Relaxed surfaces of C2Be2B3N7 (P1)

Miller indices refer to the conventional cell with roughly a = 4.5 Å, b = 9.4 Å, c = 3.7 Å, alpha = 54.0°, beta = 65.9°, gamma = 103.9°. A slab's termination, or an adsorbate's site, needn't be the most stable one. Unless it was free, the lattice is the bulk crystal's, which may come from another functional.

A (130) slab (27 B, 18 Be, 18 C and 63 N atoms), relaxed in r2SCAN+rVV10 with the first 42 atoms held:
126
Lattice="3.6546 0 0 0.0179 17.9541 0 0 0 23.7758" pbc="T T F"
N 2.67 2.559 10.537
N 2.81 7.67 10.539
N 2.727 0.124 10.565
C 1.844 1.311 10.582
B 1.829 3.871 10.579
B 1.84 6.435 10.583
Be 1.829 9.01 10.57
N 2.787 10.389 10.569
C 1.87 11.564 10.587
N 2.597 12.809 10.592
B 1.822 14.129 10.571
N 2.861 15.349 10.587
Be 1.818 16.691 10.602
N 2.741 5.134 10.687
B 3.635 0.027 11.847
N 0.903 3.976 11.84
N 0.846 6.411 11.813
N 0.986 11.522 11.815
Be 3.659 12.862 11.846
N 0.963 14.241 11.844
N 1.019 1.247 11.863
Be 3.63 2.589 11.878
C 0.02 5.163 11.858
B 3.659 7.723 11.855
B 0.016 10.288 11.859
C 0.046 15.416 11.863
N 0.773 16.662 11.867
N 0.917 8.986 11.962
N 2.776 0.14 13.12
C 1.859 1.314 13.138
N 2.585 2.56 13.143
B 1.811 3.879 13.123
N 2.85 5.099 13.139
N 2.733 7.828 13.116
C 1.85 9.015 13.133
N 2.676 10.264 13.089
B 1.835 11.575 13.131
B 1.847 14.14 13.135
N 2.816 15.375 13.091
Be 1.835 16.714 13.122
Be 1.806 6.441 13.154
N 2.747 12.838 13.238
N 0.685 8.962 6.64
N 0.705 1.231 6.671
N 0.878 6.627 6.727
N 0.892 14.029 6.747
N 0.921 16.849 6.741
N 0.99 3.753 6.804
Be 0.14 5.148 6.828
Be 0.142 15.42 6.805
N 0.933 11.496 6.893
C 0.221 0.025 7.005
B 0.186 2.557 6.983
C 0.22 7.748 6.99
B 0.157 10.255 7.009
B 0.213 12.819 6.997
N 2.585 5.115 7.946
N 2.677 12.786 7.929
B 1.811 14.119 7.949
Be 1.861 1.302 7.955
N 2.763 2.667 8.002
C 1.838 3.866 7.963
B 1.833 6.422 7.973
N 2.837 7.658 8.027
Be 1.823 8.979 7.993
N 2.722 10.365 8.008
C 1.887 11.555 7.996
B 1.864 16.674 7.992
N 2.827 17.929 7.991
N 2.722 15.388 8.082
B 0.004 0.014 9.335
B 0.017 2.588 9.325
N 0.982 3.824 9.285
Be 3.645 5.153 9.271
N 0.961 6.537 9.288
C 0.046 7.71 9.343
N 0.777 8.955 9.306
B 0.012 10.274 9.328
N 1.039 11.496 9.319
Be 3.648 12.851 9.332
N 0.92 14.228 9.301
C 0.035 15.411 9.301
N 0.854 16.658 9.266
N 0.915 1.278 9.4
B 0.007 0.034 14.414
N 0.983 1.271 14.371
Be 0.013 2.609 14.359
N 0.95 3.991 14.394
C 0.036 5.178 14.386
N 0.767 6.409 14.418
B 3.646 7.735 14.398
N 1.034 8.958 14.4
Be 3.64 10.287 14.448
N 0.917 11.683 14.395
C 0.034 12.866 14.376
N 0.86 14.117 14.378
B 0.017 15.431 14.385
N 0.917 16.693 14.486
N 2.78 5.112 15.634
N 2.639 0.008 15.708
B 1.832 1.311 15.737
B 1.868 3.905 15.697
N 2.766 7.835 15.709
B 1.838 11.575 15.735
N 2.858 12.826 15.687
N 2.726 15.523 15.687
C 1.82 16.724 15.731
N 2.713 2.608 15.823
Be 1.807 6.461 15.776
C 1.877 9.021 15.777
N 2.604 10.277 15.775
Be 1.847 14.145 15.758
C 0.183 2.646 16.647
B 0.144 5.171 16.742
C 0.238 12.906 16.72
B 0.174 15.434 16.73
B 0.222 7.692 16.765
Be 0.116 0.04 16.903
N 0.816 1.488 16.895
N 0.819 3.853 16.903
N 1 8.928 16.889
Be 0.159 10.314 16.887
N 1.005 16.622 16.928
N 0.905 11.785 16.972
N 0.716 6.397 17.119
N 0.691 14.113 17.073

A (322) slab (24 B, 16 Be, 16 C and 56 N atoms), relaxed in r2SCAN+rVV10 with the first 56 atoms held:
112
Lattice="7.6737 0 0 -0.7923 8.4764 0 0 0 22.6258" pbc="T T F"
N 4.736 5.176 9.284
N 1.349 6.295 9.32
N 3.091 0.25 9.441
C 4.282 1.128 9.422
N 7.234 1.358 9.407
Be 0.894 2.347 9.403
Be 5.143 3.59 9.398
N 0.396 3.935 9.448
B 1.747 4.766 9.414
B 6.03 5.986 9.389
B 2.621 7.191 9.406
C 6.88 8.385 9.433
N 3.785 2.569 9.453
N 5.692 7.486 9.481
N 5.149 0.834 10.607
N 0.07 8.191 10.571
B 2.156 0.525 10.676
B 6.421 1.73 10.693
C 3.006 2.924 10.72
N 6.099 3.265 10.728
C -0.384 4.144 10.709
N 2.568 4.373 10.694
Be 3.902 5.363 10.69
N 6.793 5.585 10.74
Be 0.477 6.605 10.685
N 3.404 6.95 10.735
B 4.754 7.782 10.701
N 1.818 2.025 10.768
N 3.869 2.73 11.858
N 0.483 3.849 11.894
N 2.919 0.124 12.028
Be 4.277 1.144 11.972
N 7.204 1.489 12.022
B 0.88 2.321 11.988
B 5.163 3.54 11.963
B 1.755 4.746 11.98
C 6.013 5.939 12.007
N 1.433 6.281 12.015
C 2.623 7.159 11.996
N 5.576 7.389 11.981
Be -0.764 8.378 11.977
N 4.826 5.04 12.055
N 6.877 5.746 13.145
N 3.49 6.865 13.181
C 2.14 0.478 13.294
N 5.233 0.82 13.302
C 6.423 1.698 13.283
N 1.702 1.928 13.268
Be 3.036 2.917 13.264
N 5.926 3.139 13.315
Be -0.389 4.16 13.259
N 2.538 4.505 13.309
B 3.888 5.336 13.275
B 0.497 6.556 13.25
B 4.762 7.761 13.267
N 0.16 8.056 13.342
N 5.722 7.613 6.596
N 3.212 0.202 6.68
Be 5.91 6.072 6.84
N 7.377 1.481 6.928
N 3.98 2.68 6.868
N 0.448 3.744 6.868
Be 1.614 4.849 6.912
N 4.674 4.932 6.922
N 1.255 6.427 6.892
B 4.151 1.19 7.042
B 2.436 7.293 7.024
B 6.718 8.452 7.012
C 0.68 2.439 7.126
C 4.95 3.604 7.148
N 1.755 2.112 7.907
Be 2.164 0.531 7.989
B 2.971 2.995 8.048
N 6.015 3.271 7.967
Be 4.801 7.791 7.97
B 6.385 1.751 8.102
B 7.276 4.218 8.063
C 3.869 5.37 8.123
N 6.96 5.71 8.121
C 0.482 6.583 8.088
N 3.467 6.792 8.062
N 5.092 0.923 8.172
N 2.669 4.471 8.169
N 0.009 8.038 8.162
N 3.016 0.273 14.443
N 7.309 1.397 14.53
B 4.293 1.092 14.588
B 0.921 2.286 14.628
N 0.566 3.838 14.623
C 1.728 4.737 14.606
N 4.738 4.928 14.573
Be 6.03 5.94 14.588
N 1.265 6.152 14.63
Be 2.59 7.182 14.596
N 5.562 7.5 14.602
B -0.781 8.364 14.597
N 3.986 2.604 14.732
C 5.155 3.483 14.657
B 2.833 2.99 15.636
B 7.181 4.215 15.601
B 3.761 5.387 15.582
C 0.258 6.536 15.626
C 4.552 7.779 15.587
N 2.616 4.476 15.739
Be 2.061 0.513 15.768
Be 6.27 1.711 15.788
N 6.034 3.321 15.76
N 0.075 7.849 15.83
N 5.084 0.579 15.884
N 1.774 2.079 15.868
N 3.671 6.797 15.895
N 7.058 5.605 15.991

A (072) slab (24 B, 16 Be, 16 C and 56 N atoms), relaxed in r2SCAN+rVV10 with the first 56 atoms held:
112
Lattice="4.4517 0 0 -1.5406 14.6499 0 0 0 22.5996" pbc="T T F"
N 2.179 1.498 9.304
B 3.709 4.11 9.345
N 3.818 5.646 9.328
Be 2.23 6.196 9.348
N 0.807 9.858 9.294
N -0.856 12.055 9.277
C 0.772 2.006 9.371
N 2.233 7.859 9.422
B 0.735 8.293 9.36
Be -0.764 10.418 9.357
C 2.218 12.465 9.388
N 2.17 13.978 9.409
B 0.715 14.569 9.369
N 0.744 3.527 9.472
N 0.103 1.472 10.578
Be 2.984 2.032 10.641
N 2.891 3.668 10.561
N -0.066 7.762 10.587
B 1.464 10.373 10.629
N 1.573 11.91 10.612
Be -0.014 12.459 10.631
B -1.51 14.556 10.643
C 1.513 4.078 10.672
N 1.466 5.592 10.692
B 0.011 6.183 10.652
C 2.979 8.269 10.655
N -0.011 14.122 10.706
N 2.951 9.791 10.755
N 0.646 9.932 11.844
B 0.759 1.987 11.912
N 0.869 3.523 11.896
Be 3.733 4.073 11.915
B 2.238 6.169 11.927
N 2.31 7.735 11.861
Be 0.739 8.295 11.924
B 2.218 12.446 11.936
N 2.141 14.025 11.871
C 0.734 14.533 11.939
N 2.247 1.404 12.039
N 3.736 5.736 11.989
C -0.732 10.342 11.956
N -0.779 11.855 11.976
N -0.058 1.545 13.128
N 0.065 13.998 13.145
C 3.016 1.955 13.239
B 1.514 4.06 13.22
N 1.437 5.639 13.154
C 0.03 6.146 13.222
B 2.966 8.25 13.196
N 3.076 9.787 13.179
Be 1.488 10.336 13.198
B -0.007 12.433 13.211
Be -1.506 14.558 13.208
N 2.968 3.469 13.26
N 0.002 7.668 13.322
N 1.491 11.999 13.273
N 0.534 3.525 6.631
N 1.93 14.194 6.601
N 2.333 7.662 6.748
N -0.736 11.979 6.733
N 2.145 1.487 6.835
Be 0.907 8.391 6.832
Be 2.24 12.567 6.798
N 3.712 5.563 6.938
N 0.726 9.982 6.897
C 2.385 0.068 7.027
B 0.829 2.124 7.017
B 2.368 6.306 7.043
B -0.599 10.595 7.002
C 3.9 4.175 7.062
N 2.889 9.863 7.925
N 3.024 3.58 7.989
Be 1.48 4.14 7.999
N 1.392 5.723 7.968
B 2.977 8.295 7.973
C 1.476 10.384 8.031
B -0.057 12.483 7.988
N 0.031 14.063 8.013
Be 2.911 14.562 7.99
N -0.001 1.588 8.143
B 2.972 2.049 8.052
C 0.053 6.228 8.076
N -0.009 7.688 8.076
N 1.439 11.926 8.166
N 2.335 1.407 14.446
Be 0.773 1.946 14.532
B 3.773 4.054 14.517
N 3.825 5.576 14.466
Be 2.29 6.187 14.53
N 2.163 7.785 14.461
N -0.826 11.924 14.467
B 0.72 14.516 14.52
N 0.783 3.573 14.575
C 0.787 8.209 14.606
N 0.707 9.709 14.643
B -0.746 10.315 14.594
C 2.218 12.39 14.555
N 2.162 13.953 14.672
C 0.135 0.01 15.534
C 1.662 4.139 15.544
B 3.105 2.012 15.555
B 0.28 6.165 15.568
B 1.687 10.416 15.561
Be 3.133 8.315 15.718
N 1.517 11.876 15.67
Be 0.05 12.521 15.7
N -0.179 14.155 15.72
N 2.892 3.492 15.753
N 0.165 7.572 15.755
N 2.957 9.873 15.823
N -0.131 1.307 15.892
N 1.472 5.38 15.95

A (3-50) slab (24 B, 16 Be, 16 C and 56 N atoms), relaxed in r2SCAN+rVV10 with the first 56 atoms held:
112
Lattice="3.6546 0 0 0.0097 17.8617 0 0 0 22.5671" pbc="T T F"
N 2.809 1.309 9.291
C 0.039 2.537 9.337
N 2.854 3.813 9.275
C 0.024 5.094 9.344
N 2.745 6.265 9.319
Be 3.657 7.657 9.348
N 2.595 8.912 9.3
Be 3.64 10.177 9.334
N 2.68 11.517 9.31
B 0.02 12.747 9.338
B 3.65 15.311 9.337
B 0.013 17.855 9.339
N 2.791 14.037 9.445
N 2.742 16.593 9.439
Be 1.828 1.273 10.63
N 0.766 2.528 10.583
Be 1.811 3.793 10.617
N 0.85 5.133 10.592
B 1.845 6.363 10.621
B 1.82 8.927 10.62
B 1.838 11.471 10.621
N 0.989 12.787 10.573
C 1.874 14.015 10.62
N 1.034 15.291 10.557
C 1.859 16.571 10.626
N 0.925 17.742 10.601
N 0.961 7.653 10.727
N 0.912 10.209 10.722
N 2.859 8.906 11.84
B 3.646 2.543 11.902
B 0.009 5.087 11.904
N 2.815 6.403 11.856
C 0.044 7.631 11.902
C 0.03 10.187 11.909
N 2.751 11.358 11.883
Be 0.008 12.75 11.913
N 2.6 14.005 11.865
Be 3.645 15.27 11.899
N 2.685 16.611 11.875
B 0.025 17.841 11.903
N 2.786 1.269 12.01
N 2.737 3.825 12.004
N 0.985 0.018 13.138
N 1.03 2.522 13.122
N 0.771 7.621 13.147
C 1.869 1.247 13.184
C 1.855 3.803 13.191
N 0.921 4.974 13.166
Be 1.833 6.366 13.195
Be 1.816 8.886 13.181
N 0.855 10.227 13.157
B 1.85 11.457 13.186
B 1.826 14.021 13.185
B 1.844 16.564 13.186
N 0.967 12.747 13.292
N 0.918 15.302 13.286
N 2.579 3.769 6.686
N 2.959 14.107 6.656
N 2.961 16.498 6.664
N 2.756 0.987 6.762
Be 3.477 2.513 6.81
Be 3.467 5.073 6.788
N 2.78 6.519 6.776
N 2.808 9.017 6.914
N 2.764 11.54 6.885
B 3.496 7.684 7.014
B 3.518 12.815 7.001
C 3.525 15.305 7.018
C 3.47 17.781 7.034
B 3.498 10.258 7.052
B 1.822 3.824 7.934
N 1.033 10.236 7.945
N 0.852 -0.001 8.008
B 1.802 1.281 8.038
B 1.86 6.366 7.968
N 1.005 7.746 7.958
C 1.845 8.933 8.023
C 1.84 11.493 8.029
N 0.952 12.665 8.008
Be 1.846 14.037 8.009
N 0.813 15.283 8.02
Be 1.802 16.561 8.02
N 0.945 2.531 8.121
N 0.918 5.116 8.116
N 2.621 1.268 14.426
N 2.702 3.876 14.455
B 3.644 5.05 14.468
B 3.623 7.621 14.465
B 3.658 10.207 14.496
N 2.821 11.466 14.461
N 2.853 13.995 14.452
C 0.021 15.279 14.536
N 2.752 16.465 14.478
Be 3.655 2.512 14.564
N 2.813 6.354 14.619
N 2.79 8.873 14.602
C 0.069 12.737 14.555
Be 3.659 17.845 14.592
C 1.702 6.335 15.425
C 1.688 8.837 15.424
B 1.646 1.279 15.584
B 1.675 3.802 15.557
N 1.075 7.569 15.638
B 1.612 16.607 15.56
N 1.031 5.187 15.7
N 1.02 9.931 15.69
Be 1.716 11.437 15.696
Be 1.658 14.017 15.72
N 0.823 15.382 15.713
N 0.766 12.68 15.755
N 1.089 0.022 15.924
N 1.063 2.61 15.905
